Relaxed structures: Cmc21 Ge2ON2(010) on Fm-3m PbSe(100)

2 cells of Ge2ON2(010) on 5 of PbSe(100), with [001] along [01-3]; the film is strained by +4.5% and −4.9% in the plane and −0.6% along its normal. The learned potential PET-MAD placed the film on the substrate, for up to three pairs of terminations. DFT then relaxed up to 6 Å on each side of the interface, with the rest of the substrate held and the rest of the film rigid, and the same atoms of each slab alone.

The interface (56 Ge, 56 N, 28 O, 40 Pb and 40 Se atoms), relaxed in r2SCAN+rVV10:
220
Lattice="4.3452 8.6904 0 -8.6904 4.3452 0 0 0 57.6" pbc="T T F"
Se -4.348 4.338 6.936
Se -0.002 4.338 6.936
Se -4.348 8.683 6.936
Se -0.003 8.683 6.936
Se -4.348 13.028 6.936
Pb -2.178 2.171 6.956
Pb -6.523 6.516 6.956
Pb -2.178 6.516 6.956
Pb 2.167 6.516 6.956
Pb -2.178 10.861 6.956
Se -2.177 2.169 9.841
Pb -4.349 4.345 9.833
Pb -0.003 4.345 9.833
Se -6.522 6.514 9.841
Se -2.177 6.514 9.841
Se 2.168 6.514 9.841
Pb -4.349 8.69 9.833
Pb -0.003 8.69 9.833
Pb 4.342 8.69 9.833
Se -2.177 10.859 9.841
Se 0 0 13.042
Pb -2.173 2.173 13.042
Se -4.345 4.345 13.042
Se 0 4.345 13.042
Pb -6.518 6.518 13.042
Pb -2.173 6.518 13.042
Pb 2.173 6.518 13.042
Se -4.345 8.69 13.042
Se 0 8.69 13.042
Pb -2.173 10.863 13.042
Pb 0 0 16.115
Se -2.173 2.173 16.115
Pb -4.345 4.345 16.115
Pb 0 4.345 16.115
Se -6.518 6.518 16.115
Se -2.173 6.518 16.115
Se 2.173 6.518 16.115
Pb -4.345 8.69 16.115
Pb 0 8.69 16.115
Se -2.173 10.863 16.115
Se 0 0 19.187
Pb -2.173 2.173 19.187
Se -4.345 4.345 19.187
Se 0 4.345 19.187
Pb -6.518 6.518 19.187
Pb -2.173 6.518 19.187
Pb 2.173 6.518 19.187
Se -4.345 8.69 19.187
Se 0 8.69 19.187
Pb -2.173 10.863 19.187
Pb 0 0 22.26
Se -2.173 2.173 22.26
Pb -4.345 4.345 22.26
Pb 0 4.345 22.26
Se -6.518 6.518 22.26
Se -2.173 6.518 22.26
Se 2.173 6.518 22.26
Pb -4.345 8.69 22.26
Pb 0 8.69 22.26
Se -2.173 10.863 22.26
Pb -2.106 2.197 25.203
Se -4.327 4.361 25.228
Pb -6.557 6.546 25.232
Se 0.008 8.728 25.21
Se -0.01 0.038 25.285
Se 0.013 4.337 25.277
Se -4.354 8.67 25.31
Pb -2.129 6.519 25.361
Pb -2.283 10.862 25.398
Pb 2.237 6.472 25.54
Se -1.928 6.644 28.211
Pb -4.611 4.297 28.313
Pb 0.183 8.594 28.337
Se -2.234 10.92 28.258
Se 2.174 6.561 28.419
Se -6.765 6.368 28.993
Pb -4.166 8.427 29.3
Se -2.302 2.79 29.533
Pb -4.145 12.698 29.579
Pb -0.187 4.896 29.764
O -4.612 4.774 30.76
O -2.401 8.803 30.837
Ge -5.746 6.151 31.146
Ge -0.514 8.702 31.114
Ge -2.951 4.285 31.281
N -1.748 5.613 31.333
N -5.033 7.763 31.341
N -3.095 11.967 31.444
Ge -2.59 10.29 31.841
N -0.706 10.396 31.833
N -6.556 5.709 32.704
N -0.44 7.775 32.705
N -2.963 3.581 32.939
Ge -1.672 6.472 32.929
Ge -4.512 8.112 33.047
Ge -6.977 4.005 33.055
N -3.888 9.818 33.074
Ge -4.253 2.356 33.316
O -0.181 2.676 33.552
O -3.253 6.977 33.573
O 2.102 6.953 33.56
O -5.687 3.161 33.992
Ge -7.188 6.783 34.036
Ge 0.776 8.037 34.035
Ge -1.515 3.712 34.061
Ge -4.917 10.986 34.059
N -0.949 5.406 34.225
N -6.003 8.135 34.192
N -4.041 12.554 34.199
N 1.099 9.812 34.254
N -2.051 3.29 35.742
N -7.154 5.92 35.67
N 0.118 7.642 35.698
N -5.021 10.298 35.754
Ge -2.537 1.564 35.901
Ge -8.26 4.499 35.895
Ge -0.369 5.916 35.879
Ge -6.076 8.844 35.894
O -4.49 4.84 36.408
O 0.942 4.841 36.375
O -2.317 9.186 36.408
O 3.115 9.186 36.375
Ge -2.836 4.47 36.895
Ge -5.788 5.937 36.896
Ge -0.663 8.815 36.895
Ge -3.615 10.282 36.896
N -1.751 5.897 37.071
N -5.302 7.664 37.072
N 0.421 10.242 37.071
N -3.129 12.01 37.072
N -2.835 3.723 38.567
N -6.391 5.493 38.566
N -0.663 8.068 38.567
N -4.218 9.838 38.566
Ge -3.922 2.297 38.745
Ge -6.875 3.764 38.743
Ge -1.749 6.643 38.745
Ge -4.702 8.109 38.743
O -3.403 7.014 39.232
O -1.23 11.359 39.232
O -0.145 2.668 39.264
O 2.028 7.013 39.264
Ge -1.443 3.764 39.752
Ge -7.181 6.643 39.751
Ge 0.73 8.109 39.752
Ge -5.009 10.988 39.751
N -0.957 5.492 39.928
N -6.097 8.07 39.927
N 1.216 9.837 39.928
N -3.924 12.415 39.927
N -2.045 3.32 41.423
N -7.18 5.895 41.423
N 0.127 7.665 41.423
N -5.008 10.24 41.423
Ge -2.53 1.591 41.599
Ge -8.267 4.47 41.601
Ge -0.357 5.937 41.599
Ge -6.094 8.815 41.601
O -4.49 4.84 42.121
O 0.942 4.841 42.088
O -2.317 9.186 42.121
O 3.115 9.186 42.088
Ge -2.836 4.47 42.608
Ge -5.788 5.937 42.609
Ge -0.663 8.815 42.608
Ge -3.615 10.282 42.609
N -1.751 5.897 42.784
N -5.302 7.664 42.785
N 0.421 10.242 42.784
N -3.129 12.01 42.785
N -2.835 3.723 44.279
N -6.391 5.493 44.279
N -0.663 8.068 44.279
N -4.218 9.838 44.279
Ge -3.922 2.297 44.457
Ge -6.875 3.764 44.456
Ge -1.749 6.643 44.457
Ge -4.702 8.109 44.456
O -3.403 7.014 44.945
O -1.23 11.359 44.945
O -0.145 2.668 44.977
O 2.028 7.013 44.977
Ge -1.437 3.769 45.456
Ge -7.182 6.638 45.46
Ge 0.735 8.115 45.456
Ge -5.009 10.983 45.46
N -0.934 5.492 45.622
N -6.102 8.071 45.629
N 1.238 9.837 45.622
N -3.929 12.416 45.629
N -2.021 3.321 47.132
N -7.193 5.905 47.137
N 0.151 7.666 47.132
N -5.021 10.251 47.137
Ge -2.499 1.595 47.279
Ge -8.284 4.486 47.285
Ge -0.326 5.94 47.279
Ge -6.112 8.831 47.285
O -4.445 4.938 47.639
O -2.273 9.283 47.639
O 0.925 4.813 47.783
O 3.097 9.158 47.783
Ge -2.865 4.443 48.32
Ge -5.786 5.906 48.324
Ge -0.693 8.789 48.32
Ge -3.613 10.252 48.324
N -1.728 5.855 48.469
N -5.333 7.66 48.472
N 0.444 10.2 48.469
N -3.16 12.005 48.472
Ge -4.044 2.531 49.91
Ge -6.601 3.817 49.913
Ge -1.871 6.877 49.91
Ge -4.429 8.162 49.913
N -2.959 3.853 50.038
N -6.197 5.479 50.043
N -0.787 8.199 50.038
N -4.024 9.824 50.043
O -3.49 6.842 50.637
O -1.317 11.187 50.637

The strained slab of Cmc21 Ge2ON2(010) alone (56 Ge, 56 N and 28 O atoms), relaxed in r2SCAN+rVV10:
140
Lattice="4.3452 8.6904 0 -8.6904 4.3452 0 0 0 33.6" pbc="T T F"
O -4.585 4.656 6.879
O -2.412 9.001 6.879
N -1.867 6.053 7.42
N -5.101 7.67 7.417
N 0.306 10.398 7.42
N -2.928 12.015 7.417
Ge -2.949 4.723 7.556
Ge -5.515 6.005 7.553
Ge -0.776 9.068 7.556
Ge -3.342 10.351 7.553
N -2.801 3.684 8.994
N -6.437 5.501 8.989
N -0.628 8.029 8.994
N -4.265 9.846 8.989
Ge -3.947 2.282 9.141
Ge -6.87 3.743 9.138
Ge -1.774 6.628 9.141
Ge -4.697 8.088 9.138
O -0.168 2.633 9.698
O 2.005 6.978 9.698
O -5.517 2.798 9.829
O -3.344 7.143 9.829
Ge -1.412 3.773 10.19
Ge -7.199 6.664 10.186
Ge 0.76 8.118 10.19
Ge -5.026 11.009 10.186
N -0.935 5.499 10.338
N -6.105 8.082 10.334
N 1.238 9.845 10.338
N -3.932 12.427 10.334
N -2.028 3.329 11.848
N -7.183 5.902 11.842
N 0.144 7.675 11.848
N -5.011 10.247 11.842
Ge -2.526 1.604 12.016
Ge -8.267 4.471 12.012
Ge -0.353 5.949 12.016
Ge -6.095 8.816 12.012
O -4.49 4.848 12.531
O 0.942 4.849 12.499
O -2.317 9.193 12.531
O 3.115 9.194 12.499
Ge -2.836 4.478 13.018
Ge -5.788 5.944 13.02
Ge -0.663 8.823 13.018
Ge -3.615 10.289 13.02
N -1.751 5.905 13.195
N -5.302 7.672 13.196
N 0.421 10.25 13.195
N -3.129 12.017 13.196
N -2.835 3.73 14.69
N -6.391 5.5 14.69
N -0.662 8.075 14.69
N -4.218 9.845 14.69
Ge -3.922 2.305 14.868
Ge -6.875 3.772 14.867
Ge -1.749 6.65 14.868
Ge -4.702 8.117 14.867
O -0.144 2.675 15.388
O -3.403 7.021 15.355
O 2.028 7.021 15.388
O -1.23 11.366 15.355
Ge -1.443 3.772 15.876
Ge -7.181 6.65 15.875
Ge 0.73 8.117 15.876
Ge -5.008 10.995 15.875
N -0.956 5.499 16.052
N -6.096 8.077 16.051
N 1.216 9.845 16.052
N -3.924 12.423 16.051
N -2.045 3.328 17.547
N -7.18 5.903 17.547
N 0.127 7.673 17.547
N -5.008 10.248 17.547
Ge -2.53 1.599 17.723
Ge -8.267 4.478 17.725
Ge -0.357 5.944 17.723
Ge -6.094 8.823 17.725
O -4.49 4.848 18.244
O 0.942 4.849 18.212
O -2.317 9.193 18.244
O 3.115 9.194 18.212
Ge -2.836 4.478 18.731
Ge -5.788 5.944 18.732
Ge -0.663 8.823 18.731
Ge -3.615 10.289 18.732
N -1.751 5.905 18.907
N -5.302 7.672 18.909
N 0.421 10.25 18.907
N -3.129 12.017 18.909
N -2.835 3.73 20.403
N -6.391 5.5 20.403
N -0.662 8.075 20.403
N -4.218 9.845 20.403
Ge -3.922 2.305 20.581
Ge -6.875 3.772 20.579
Ge -1.749 6.65 20.581
Ge -4.702 8.117 20.579
O -0.144 2.675 21.101
O -3.403 7.021 21.068
O 2.028 7.021 21.101
O -1.23 11.366 21.068
Ge -1.437 3.777 21.579
Ge -7.181 6.645 21.584
Ge 0.735 8.122 21.579
Ge -5.009 10.99 21.584
N -0.934 5.5 21.746
N 1.239 9.845 21.746
N -6.102 8.079 21.752
N -3.929 12.424 21.752
N -2.021 3.328 23.256
N -7.193 5.913 23.261
N 0.152 7.673 23.256
N -5.021 10.258 23.261
Ge -2.499 1.603 23.403
Ge -8.284 4.493 23.409
Ge -0.326 5.948 23.403
Ge -6.112 8.838 23.409
O -4.445 4.946 23.762
O -2.273 9.291 23.762
O 0.925 4.82 23.907
O 3.098 9.165 23.907
Ge -2.865 4.451 24.444
Ge -5.786 5.914 24.448
Ge -0.693 8.796 24.444
Ge -3.613 10.259 24.448
N -1.728 5.863 24.593
N -5.333 7.668 24.596
N 0.444 10.208 24.593
N -3.16 12.013 24.596
Ge -4.044 2.539 26.034
Ge -6.601 3.825 26.036
Ge -1.871 6.884 26.034
Ge -4.428 8.17 26.036
N -2.959 3.861 26.161
N -6.197 5.487 26.166
N -0.786 8.206 26.161
N -4.024 9.832 26.166
O -3.489 6.849 26.761
O -1.317 11.194 26.761

The strained slab of Cmc21 Ge2ON2(010) alone (56 Ge, 56 N and 28 O atoms), relaxed in r2SCAN+rVV10:
140
Lattice="4.3452 8.6904 0 -8.6904 4.3452 0 0 0 32" pbc="T T F"
N 0.52 3.094 6.688
N -2.956 4.83 6.686
N 2.693 7.44 6.688
N -0.784 9.175 6.686
O -2.279 1.838 7.013
O -0.106 6.183 7.01
Ge -0.529 1.822 7.169
Ge -3.343 3.226 7.168
Ge 1.643 6.167 7.168
Ge -1.17 7.572 7.168
O -5.447 6.366 7.468
O -3.274 10.711 7.468
Ge -3.801 5.891 7.888
Ge -6.813 7.4 7.888
Ge -1.628 10.236 7.888
Ge -4.64 11.745 7.888
N 0.153 0.457 8.141
N -4.844 2.953 8.141
N 2.325 4.803 8.141
N -2.671 7.297 8.141
N -3.848 5.202 9.625
N -7.333 6.948 9.626
N -1.676 9.547 9.625
N -5.16 11.293 9.626
Ge -4.917 3.76 9.802
Ge -7.847 5.229 9.802
Ge -2.744 8.105 9.802
Ge -5.675 9.574 9.802
O -6.597 4.066 10.238
O -4.424 8.41 10.236
O -1.146 4.102 10.299
O 1.027 8.447 10.299
Ge 0.528 3.744 10.786
Ge -2.439 5.221 10.787
Ge 2.7 8.09 10.787
Ge -0.267 9.567 10.787
N -0.57 0.842 10.967
N -4.103 2.602 10.966
N 1.603 5.187 10.967
N -1.93 6.947 10.966
N 0.524 3.007 12.463
N -3.031 4.777 12.463
N 2.697 7.353 12.463
N -0.859 9.123 12.463
Ge -0.562 1.582 12.641
Ge -3.515 3.049 12.639
Ge 1.61 5.927 12.641
Ge -1.343 7.394 12.639
O -2.216 1.953 13.128
O -0.043 6.298 13.128
O -5.476 6.298 13.161
O -3.303 10.643 13.161
Ge -3.822 5.927 13.648
Ge -6.774 7.394 13.649
Ge -1.649 10.273 13.648
Ge -4.601 11.739 13.649
N -4.91 3.009 13.824
N -8.46 4.777 13.825
N -2.737 7.355 13.824
N -6.287 9.122 13.825
N -3.821 5.18 15.319
N -7.376 6.95 15.319
N -1.648 9.525 15.319
N -5.204 11.295 15.319
Ge -4.907 3.755 15.497
Ge -7.861 5.221 15.496
Ge -2.735 8.1 15.497
Ge -5.688 9.566 15.496
O -6.561 4.126 15.985
O -1.13 4.125 16.017
O -4.389 8.471 15.985
O 1.042 8.47 16.017
Ge 0.523 3.755 16.504
Ge -2.429 5.221 16.505
Ge 2.696 8.1 16.504
Ge -0.256 9.566 16.505
N -0.565 0.837 16.68
N -4.115 2.604 16.681
N 1.608 5.182 16.68
N -1.942 6.949 16.681
N 0.524 3.007 18.176
N -3.031 4.777 18.176
N 2.697 7.353 18.176
N -0.859 9.123 18.176
Ge -0.562 1.582 18.354
Ge -3.515 3.049 18.352
Ge 1.61 5.927 18.354
Ge -1.343 7.394 18.352
O -2.216 1.953 18.841
O -0.043 6.298 18.841
O -5.476 6.298 18.873
O -3.303 10.643 18.873
Ge -3.822 5.927 19.36
Ge -6.774 7.394 19.361
Ge -1.649 10.273 19.36
Ge -4.601 11.739 19.361
N -4.91 3.009 19.537
N -8.46 4.777 19.538
N -2.737 7.355 19.537
N -6.287 9.122 19.538
N -3.83 5.188 21.035
N -7.362 6.947 21.034
N -1.657 9.533 21.035
N -5.189 11.292 21.034
Ge -4.904 3.746 21.211
Ge -7.871 5.223 21.21
Ge -2.732 8.091 21.211
Ge -5.698 9.568 21.21
O -6.575 4.108 21.702
O -1.157 4.082 21.742
O 1.015 8.427 21.742
O -4.402 8.453 21.702
Ge 0.513 3.76 22.195
Ge -2.414 5.228 22.196
Ge 2.686 8.106 22.195
Ge -0.241 9.574 22.196
N -0.591 0.858 22.371
N -4.071 2.603 22.368
N 1.581 5.203 22.371
N -1.898 6.948 22.368
N 0.585 2.96 23.861
N -3.101 4.804 23.86
N 2.758 7.305 23.861
N -0.929 9.149 23.86
Ge -0.537 1.543 24.11
Ge -3.562 3.057 24.107
Ge 1.635 5.888 24.11
Ge -1.39 7.402 24.107
O -2.18 2.042 24.523
O -0.007 6.387 24.523
Ge -3.794 6.159 24.826
Ge -6.606 7.566 24.826
Ge -1.622 10.504 24.826
Ge -4.433 11.911 24.826
O -5.541 6.181 25
O -3.368 10.526 25
N -4.931 3.101 25.288
N -8.37 4.821 25.291
N -2.759 7.446 25.288
N -6.197 9.166 25.291
